Relaxed crystal structures

LiTaSiO5 (C2/c), relaxed in r2SCAN:
{"group": "C2/c", "cell": {"a": 7.423, "b": 7.949, "c": 7.421, "beta": 119.16}, "sites": [["Li", "4e", 0, 0.3166, 0.25], ["Ta", "4a", 0, 0, 0], ["Si", "4e", 0, 0.6422, 0.25], ["O", "4e", 0, 0.0761, 0.25], ["O", "8f", 0.0137, 0.2391, 0.5786], ["O", "8f", 0.1933, 0.488, 0.8542]]}

CeSiBO5 (P31), relaxed in r2SCAN:
{"group": "P3_1", "cell": {"a": 6.852, "c": 6.698}, "sites": [["Ce", "3a", 0.0005, 0.4115, 0], ["Si", "3a", 0.0018, 0.417, 0.499], ["B", "3a", -0.014, 0.8852, 0.0263], ["O", "3a", -0.0052, 0.0537, 0.891], ["O", "3a", 0.1403, 0.3319, 0.3527], ["O", "3a", 0.1485, 0.6039, 0.6633], ["O", "3a", 0.3487, 0.1537, 0.3084], ["O", "3a", 0.5273, 0.3909, 0.6719]]}

BaSi2O5 (Pnma), relaxed in r2SCAN:
{"group": "Pnma", "cell": {"a": 13.56, "b": 7.699, "c": 4.632}, "sites": [["Ba", "4c", 0.0437, 0.25, 0.2155], ["Si", "8d", 0.1834, 0.5481, 0.6378], ["O", "4c", 0.3383, 0.25, 0.0446], ["O", "8d", 0.0865, 0.0374, 0.7618], ["O", "8d", 0.219, 0.0541, 0.3458]]}

LiBiSi2O6 (C2/c), relaxed in r2SCAN:
{"group": "C2/c", "cell": {"a": 10.028, "b": 9.202, "c": 5.242, "beta": 105.68}, "sites": [["Li", "4e", 0, 0.091, 0.25], ["Bi", "4e", 0, 0.7242, 0.25], ["Si", "8f", 0.219, 0.4077, 0.2706], ["O", "8f", 0.113, 0.0968, 0.6449], ["O", "8f", 0.1418, 0.2564, 0.1791], ["O", "8f", 0.1661, 0.4786, 0.5155]]}

Tb2SiO5 (P21/c), relaxed in r2SCAN:
{"group": "P2_1/c", "cell": {"a": 9.073, "b": 6.92, "c": 6.707, "beta": 106.81}, "sites": [["Tb", "4e", 0.0281, 0.1249, 0.233], ["Tb", "4e", 0.3817, 0.1423, 0.0732], ["Si", "4e", 0.2983, 0.5883, 0.0336], ["O", "4e", 0.1142, 0.6359, 0.9912], ["O", "4e", 0.1164, 0.1189, 0.9449], ["O", "4e", 0.2942, 0.0709, 0.3489], ["O", "4e", 0.3709, 0.0456, 0.7371], ["O", "4e", 0.3993, 0.7227, 0.5358]]}

AlSiO3 (P-31m), relaxed in r2SCAN:
{"group": "P-31m", "cell": {"a": 4.712, "c": 5.587}, "sites": [["Al", "2c", "1/3", "2/3", 0], ["Si", "2e", 0, 0, 0.292], ["O", "6k", 0.33, 0, 0.1871]]}

ScSiO3 (P-31m), relaxed in r2SCAN:
{"group": "P-31m", "cell": {"a": 5.122, "c": 5.702}, "sites": [["Sc", "2c", "1/3", "2/3", 0], ["Si", "2e", 0, 0, 0.2958], ["O", "6k", 0.3057, 0, 0.1976]]}
